Relaxed structures: R-3m Ba2PCl(01-12) on Pnma BiF3(101)

3 cells of Ba2PCl(01-12) on 2 of BiF3(101), with [01-1-1] along [10-1]; the film is strained by +2.6% and +2.0% in the plane and −1.8% along its normal. The learned potential PET-MAD placed the film on the substrate, for up to three pairs of terminations. DFT then relaxed up to 6 Å on each side of the interface, with the rest of the substrate held and the rest of the film rigid, and the same atoms of each slab alone.

The interface (36 Ba, 40 Bi, 18 Cl, 120 F and 18 P atoms), relaxed in r2SCAN+rVV10:
232
Lattice="0 8.0665 0 -14.2922 0 0 0 0 56" pbc="T T F"
F -12.513 2.912 6.84
F -5.367 2.912 6.84
F -12.512 6.689 7.362
F -5.366 6.689 7.362
F -10.278 4.95 7.676
F -7.589 4.941 7.683
F -3.131 4.95 7.676
F -0.443 4.941 7.683
Bi -12.515 0.996 8.141
Bi -5.369 0.996 8.141
Bi -12.508 4.729 8.318
Bi -5.362 4.729 8.318
F -10.237 0.294 8.366
F -7.628 0.299 8.361
F -3.091 0.294 8.366
F -0.482 0.299 8.361
Bi -8.938 6.167 8.93
Bi -1.792 6.167 8.93
F -13.837 2.583 9.079
F -11.168 2.583 9.071
F -6.691 2.583 9.079
F -4.022 2.583 9.071
Bi -8.936 1.863 9.568
Bi -1.79 1.863 9.568
F -13.836 6.144 9.806
F -11.175 6.149 9.808
F -6.69 6.144 9.806
F -4.029 6.149 9.808
F -8.937 4.353 10.242
F -1.79 4.353 10.242
F -12.511 0.53 10.328
F -5.365 0.53 10.328
F -8.933 0.016 10.792
F -1.787 0.016 10.792
F -12.512 4.212 11.088
F -5.366 4.212 11.088
F -10.21 2.35 11.507
F -3.064 2.35 11.507
F -7.654 2.354 11.507
F -0.508 2.354 11.507
Bi -12.511 6.428 11.704
Bi -5.365 6.428 11.704
Bi -12.509 2.161 12.236
Bi -5.363 2.161 12.236
F -10.221 5.926 12.245
F -7.652 5.925 12.236
F -3.075 5.926 12.245
F -0.506 5.925 12.236
F -13.806 0.199 12.717
F -11.205 0.199 12.717
F -6.66 0.199 12.717
F -4.059 0.199 12.717
Bi -8.933 3.97 12.704
Bi -1.786 3.97 12.704
Bi -8.933 7.684 13.2
Bi -1.786 7.684 13.2
F -13.806 3.77 13.434
F -11.205 3.77 13.434
F -6.66 3.77 13.434
F -4.059 3.77 13.434
F -8.933 1.964 14.005
F -1.786 1.964 14.005
F -12.506 6.161 14.111
F -5.36 6.161 14.111
F -8.933 5.673 14.509
F -1.786 5.673 14.509
F -12.506 1.803 14.615
F -5.36 1.803 14.615
F -10.233 8.064 15.186
F -7.632 8.064 15.186
F -3.087 8.064 15.186
F -0.486 8.064 15.186
Bi -12.506 4.15 15.42
Bi -5.36 4.15 15.42
F -10.233 3.569 15.903
F -7.632 3.569 15.903
F -3.087 3.569 15.903
F -0.486 3.569 15.903
Bi -12.506 7.864 15.916
Bi -5.36 7.864 15.916
Bi -8.933 1.603 16.377
Bi -1.786 1.603 16.377
F -13.806 5.898 16.389
F -11.205 5.898 16.389
F -6.66 5.898 16.389
F -4.059 5.898 16.389
Bi -8.933 5.317 16.873
Bi -1.786 5.317 16.873
F -13.806 1.403 17.107
F -11.205 1.403 17.107
F -6.66 1.403 17.107
F -4.059 1.403 17.107
F -8.933 7.664 17.678
F -1.786 7.664 17.678
F -12.506 3.794 17.783
F -5.36 3.794 17.783
F -8.933 3.306 18.182
F -1.786 3.306 18.182
F -12.506 7.503 18.288
F -5.36 7.503 18.288
F -10.233 5.697 18.859
F -7.632 5.697 18.859
F -3.087 5.697 18.859
F -0.486 5.697 18.859
Bi -12.506 1.784 19.093
Bi -5.36 1.784 19.093
F -10.233 1.202 19.576
F -7.632 1.202 19.576
F -3.087 1.202 19.576
F -0.486 1.202 19.576
Bi -12.506 5.497 19.588
Bi -5.36 5.497 19.588
F -13.804 3.546 20.018
F -6.642 3.545 20.021
F -4.058 3.546 20.013
F -11.221 3.552 20.02
Bi -8.93 7.314 20.009
Bi -1.784 7.295 20.031
Bi -1.786 2.97 20.523
Bi -8.931 3.046 20.584
F -13.768 7.139 20.779
F -4.089 7.124 20.788
F -11.175 7.104 20.855
F -6.685 7.114 20.861
F -8.93 5.282 21.202
F -1.792 5.268 21.213
F -12.497 1.351 21.518
F -5.351 1.354 21.525
F -1.783 0.93 21.97
F -12.531 5.173 22.002
F -5.329 5.172 22.015
F -8.935 0.875 22.065
F -10.302 3.29 22.428
F -7.563 3.298 22.427
F -3.112 3.279 22.45
F -0.46 3.281 22.448
Bi -12.487 7.541 22.72
Bi -5.37 7.543 22.72
F -3.089 6.965 23.168
F -0.482 6.964 23.155
Bi -12.567 3.227 23.363
Bi -5.301 3.235 23.37
F -10.267 6.864 23.462
F -7.59 6.864 23.48
Bi -1.782 4.879 23.665
Bi -8.93 4.85 23.806
F -13.819 1.113 23.909
F -4.03 1.115 23.894
F -11.146 1.161 23.892
F -6.721 1.161 23.901
Bi -1.779 0.502 24.165
Bi -8.934 0.638 24.223
F -13.882 4.693 24.471
F -3.98 4.701 24.468
F -11.15 4.518 24.569
F -6.708 4.52 24.572
F -8.936 2.793 24.781
F -1.78 2.97 24.877
F -1.756 6.504 25.377
F -8.932 5.669 25.813
Ba -1.784 4.428 27.237
Ba -11.179 4.553 27.255
Ba -6.684 4.557 27.257
P -13.65 3.193 28.673
P -4.211 3.194 28.672
P -8.931 3.138 28.787
Cl -1.784 6.944 29.133
Cl -11.284 6.957 29.166
Cl -6.576 6.959 29.169
Ba -11.315 1.805 30.416
Ba -6.547 1.806 30.416
Ba -1.784 1.806 30.381
Ba -13.696 5.543 30.783
Ba -8.931 5.531 30.849
Ba -4.164 5.543 30.783
Cl -13.709 0.312 32.491
Cl -8.931 0.311 32.524
Cl -4.152 0.312 32.491
P -11.324 4.243 32.539
P -6.537 4.243 32.538
P -1.784 4.233 32.505
Ba -13.695 3.123 34.289
Ba -8.931 3.123 34.289
Ba -4.167 3.123 34.289
Ba -11.313 6.785 34.408
Ba -6.549 6.785 34.408
Ba -1.785 6.785 34.408
Cl -11.313 1.616 36.207
Cl -6.549 1.616 36.207
Cl -1.785 1.616 36.207
P -13.695 5.649 36.207
P -8.931 5.649 36.207
P -4.167 5.649 36.207
Ba -11.313 4.513 38.006
Ba -6.549 4.513 38.006
Ba -1.785 4.513 38.006
Ba -13.695 0.109 38.126
Ba -8.931 0.109 38.126
Ba -4.167 0.109 38.126
Cl -13.695 3.007 39.924
Cl -8.931 3.007 39.924
Cl -4.167 3.007 39.924
P -11.313 7.039 39.925
P -6.549 7.039 39.925
P -1.785 7.039 39.925
Ba -13.695 5.903 41.724
Ba -8.931 5.903 41.724
Ba -4.167 5.903 41.724
Ba -11.313 1.499 41.843
Ba -6.549 1.499 41.843
Ba -1.785 1.499 41.843
P -13.695 0.363 43.642
P -8.931 0.363 43.642
P -4.167 0.363 43.642
Cl -11.313 4.397 43.642
Cl -6.549 4.397 43.642
Cl -1.785 4.397 43.642
Ba -11.311 7.178 45.338
Ba -6.547 7.178 45.338
Ba -1.783 7.178 45.338
Ba -13.691 2.822 45.684
Ba -8.927 2.822 45.684
Ba -4.163 2.822 45.684
Cl -13.696 5.759 47.138
Cl -8.932 5.759 47.138
Cl -4.168 5.759 47.138
P -11.313 1.479 47.449
P -6.549 1.479 47.449
P -1.785 1.479 47.449
Ba -13.692 0.256 48.822
Ba -8.928 0.256 48.822
Ba -4.164 0.256 48.822

The strained slab of R-3m Ba2PCl(01-12) alone (36 Ba, 18 Cl and 18 P atoms), relaxed in r2SCAN+rVV10:
72
Lattice="0 8.0665 0 -14.2922 0 0 0 0 34.56" pbc="T T F"
Ba -11.314 4.692 6.535
Ba -6.55 4.693 6.536
Ba -1.786 4.693 6.535
P -13.696 3.439 7.864
P -8.932 3.438 7.865
P -4.168 3.439 7.865
Cl -11.315 7.175 8.296
Cl -6.551 7.175 8.297
Cl -1.788 7.176 8.297
Ba -11.313 2.048 9.638
Ba -6.549 2.048 9.638
Ba -1.785 2.049 9.637
Ba -13.697 5.767 10.034
Ba -8.933 5.767 10.034
Ba -4.169 5.767 10.034
Cl -13.696 0.557 11.668
Cl -8.934 0.557 11.668
Cl -4.169 0.557 11.669
P -11.315 4.464 11.722
P -6.551 4.464 11.722
P -1.787 4.464 11.722
Ba -13.698 3.352 13.509
Ba -8.934 3.352 13.509
Ba -4.169 3.352 13.509
Ba -11.316 7.014 13.628
Ba -6.551 7.014 13.628
Ba -1.787 7.014 13.628
Cl -11.315 1.845 15.427
Cl -6.551 1.845 15.427
Cl -1.787 1.845 15.427
P -13.698 5.877 15.427
P -8.934 5.877 15.427
P -4.17 5.877 15.427
Ba -11.316 4.742 17.226
Ba -6.552 4.742 17.226
Ba -1.787 4.742 17.226
Ba -13.698 0.338 17.346
Ba -8.934 0.338 17.346
Ba -4.169 0.338 17.346
Cl -13.698 3.235 19.144
Cl -8.933 3.235 19.144
Cl -4.169 3.235 19.144
P -11.316 7.268 19.145
P -6.552 7.268 19.145
P -1.788 7.268 19.145
Ba -13.698 6.132 20.944
Ba -8.934 6.132 20.944
Ba -4.169 6.132 20.944
Ba -11.316 1.728 21.063
Ba -6.551 1.728 21.063
Ba -1.787 1.728 21.063
P -13.698 0.592 22.862
P -8.934 0.592 22.862
P -4.17 0.592 22.862
Cl -11.315 4.626 22.862
Cl -6.551 4.626 22.862
Cl -1.787 4.626 22.862
Ba -11.314 7.407 24.558
Ba -6.55 7.407 24.558
Ba -1.786 7.407 24.558
Ba -13.694 3.05 24.904
Ba -8.93 3.05 24.904
Ba -4.166 3.05 24.904
Cl -13.699 5.988 26.358
Cl -8.935 5.988 26.358
Cl -4.171 5.988 26.358
P -11.316 1.708 26.669
P -6.552 1.708 26.669
P -1.788 1.708 26.669
Ba -13.695 0.485 28.041
Ba -8.931 0.485 28.041
Ba -4.167 0.485 28.041
